Relaxed structures: P-3m1 MgBr2(0001) on I4/mmm Tb2O2Te(101)

4 cells of MgBr2(0001) on 2 of Tb2O2Te(101), with [11-20] along [010]; the film is strained by +2.4% and −1.6% in the plane and +0.2% along its normal. The learned potential PET-MAD placed the film on the substrate, for up to three pairs of terminations. DFT then relaxed up to 6 Å on each side of the interface, with the rest of the substrate held and the rest of the film rigid, and the same atoms of each slab alone.

The interface (24 Br, 12 Mg, 24 O, 24 Tb and 12 Te atoms), relaxed in r2SCAN+rVV10:
96
Lattice="3.9171 0 0 0 13.0383 0 0 0 53.76" pbc="T T F"
Tb 0.001 1.574 7.385
O 1.959 2.525 7.389
Tb 1.96 8.093 7.385
O 0 9.045 7.389
Te 3.914 5.758 8.355
Te 1.956 12.277 8.355
O 0 2.284 9.356
O 1.959 8.803 9.356
Tb 1.958 3.325 9.545
Tb 0 9.845 9.545
Tb 0 0.651 10.892
Tb 1.959 7.171 10.892
O 1.959 1.739 11.164
O 0.001 8.258 11.164
Te 0 4.707 12.088
Te 1.959 11.226 12.088
O 0 1.153 13.022
O 1.959 7.673 13.022
Tb 1.959 2.199 13.351
Tb 0 8.718 13.351
Tb 1.959 6.038 14.56
Tb 0 12.558 14.56
O 1.959 0.565 14.89
O 0 7.084 14.89
Te 0 3.53 15.824
Te 1.959 10.05 15.824
O 1.959 6.496 16.758
O 0 13.015 16.758
Tb 1.959 1.022 17.087
Tb 0 7.542 17.087
Tb 1.959 4.862 18.296
Tb 0 11.381 18.296
O 0 5.907 18.626
O 1.959 12.427 18.626
Te 0 2.354 19.56
Te 1.959 8.873 19.56
O 1.959 5.319 20.494
O 0 11.838 20.494
Tb 0 6.365 20.823
Tb 1.959 12.884 20.823
Tb 1.959 3.685 22.033
Tb 0 10.204 22.033
O 0 4.731 22.362
O 1.959 11.25 22.362
Te 3.914 1.185 23.306
Te 1.96 7.706 23.307
O 1.959 4.147 24.233
O 0.002 10.666 24.235
Tb 0 5.24 24.514
Tb 1.96 11.759 24.516
Tb 1.96 2.544 25.876
Tb 0.004 9.064 25.879
O 0.001 3.599 26.044
O 1.962 10.122 26.052
Te 0.011 0.117 27.069
Te 1.956 6.638 27.065
O 1.961 3.341 28.015
Tb 0.004 4.328 28.025
O 0.005 9.852 28.019
Tb 1.962 10.84 28.035
Br 1.128 1.769 30.99
Br 3.117 5.059 31.029
Br 1.117 8.291 30.979
Br 3.04 11.581 31.018
Mg 3.095 2.826 32.475
Mg 1.133 6.168 32.538
Mg 3.068 9.354 32.461
Mg 1.115 12.685 32.539
Br 3.079 0.684 34.028
Br 1.146 3.949 33.972
Br 3.086 7.21 34.019
Br 1.099 10.465 33.968
Br 1.128 1.721 37.23
Br 3.087 4.98 37.23
Br 1.128 8.24 37.23
Br 3.087 11.499 37.23
Mg 3.088 2.803 38.723
Mg 1.129 6.062 38.723
Mg 3.088 9.322 38.723
Mg 1.129 12.582 38.723
Br 3.088 0.627 40.217
Br 1.13 3.887 40.217
Br 3.088 7.146 40.217
Br 1.13 10.406 40.217
Br 1.125 1.675 43.468
Br 3.084 4.934 43.468
Br 1.125 8.194 43.468
Br 3.084 11.454 43.468
Mg 3.082 2.751 44.96
Mg 1.123 6.011 44.96
Mg 3.082 9.271 44.96
Mg 1.123 12.53 44.96
Br 3.085 0.571 46.459
Br 1.126 3.831 46.459
Br 3.085 7.09 46.459
Br 1.126 10.35 46.459

The slab of I4/mmm Tb2O2Te(101) alone (24 O, 24 Tb and 12 Te atoms), relaxed in r2SCAN+rVV10:
60
Lattice="3.9171 0 0 0 13.0383 0 0 0 34.56" pbc="T T F"
Tb 0.001 1.574 6.972
O 1.959 2.525 6.976
Tb 1.96 8.093 6.972
O 0 9.045 6.976
Te 3.914 5.758 7.941
Te 1.956 12.277 7.941
O 0 2.284 8.942
O 1.959 8.803 8.942
Tb 1.958 3.325 9.132
Tb 0 9.845 9.132
Tb 0 0.651 10.478
Tb 1.959 7.171 10.478
O 1.959 1.739 10.75
O 0.001 8.258 10.75
Te 0 4.707 11.674
Te 1.959 11.226 11.674
O 0 1.153 12.608
O 1.959 7.673 12.608
Tb 1.959 2.199 12.937
Tb 0 8.718 12.937
Tb 1.959 6.038 14.147
Tb 0 12.558 14.147
O 1.959 0.565 14.476
O 0 7.084 14.476
Te 0 3.53 15.41
Te 1.959 10.05 15.41
O 1.959 6.496 16.344
O 0 13.015 16.344
Tb 1.959 1.022 16.674
Tb 0 7.542 16.674
Tb 1.959 4.862 17.883
Tb 0 11.381 17.883
O 0 5.907 18.212
O 1.959 12.427 18.212
Te 0 2.354 19.146
Te 1.959 8.873 19.146
O 1.959 5.319 20.08
O 0 11.838 20.08
Tb 0 6.365 20.41
Tb 1.959 12.884 20.41
Tb 1.959 3.685 21.619
Tb 0 10.204 21.619
O 0 4.731 21.948
O 1.959 11.25 21.948
Te 3.916 1.192 22.894
Te 1.957 7.711 22.894
O 1.958 4.152 23.823
O 0 10.671 23.823
Tb 0 5.25 24.1
Tb 1.959 11.769 24.1
Tb 1.959 2.553 25.469
Tb 0 9.072 25.469
O 0 3.613 25.645
O 1.959 10.132 25.645
Te 0.001 0.126 26.649
Te 1.96 6.644 26.649
O 1.959 3.354 27.609
Tb 0.001 4.335 27.616
O 0 9.874 27.609
Tb 1.959 10.855 27.616

The strained slab of P-3m1 MgBr2(0001) alone (24 Br and 12 Mg atoms), relaxed in r2SCAN+rVV10:
36
Lattice="3.9171 0 0 0 13.0383 0 0 0 28.8" pbc="T T F"
Br 1.144 1.825 6.655
Br 3.103 5.084 6.657
Br 1.147 8.342 6.654
Br 3.102 11.602 6.655
Mg 3.101 2.906 8.154
Mg 1.142 6.166 8.154
Mg 3.103 9.424 8.153
Mg 1.142 12.684 8.153
Br 3.102 0.72 9.645
Br 1.143 3.982 9.646
Br 3.101 7.242 9.648
Br 1.146 10.498 9.645
Br 1.149 1.712 12.917
Br 3.107 4.972 12.917
Br 1.149 8.231 12.917
Br 3.107 11.491 12.917
Mg 3.109 2.794 14.41
Mg 1.15 6.054 14.41
Mg 3.109 9.313 14.41
Mg 1.15 12.573 14.41
Br 3.109 0.618 15.904
Br 1.15 3.878 15.904
Br 3.109 7.138 15.904
Br 1.15 10.397 15.904
Br 1.146 1.666 19.155
Br 3.105 4.926 19.155
Br 1.146 8.185 19.155
Br 3.105 11.445 19.155
Mg 3.103 2.743 20.647
Mg 1.144 6.002 20.647
Mg 3.103 9.262 20.647
Mg 1.144 12.521 20.647
Br 3.106 0.563 22.146
Br 1.147 3.822 22.146
Br 3.106 7.082 22.146
Br 1.147 10.341 22.146
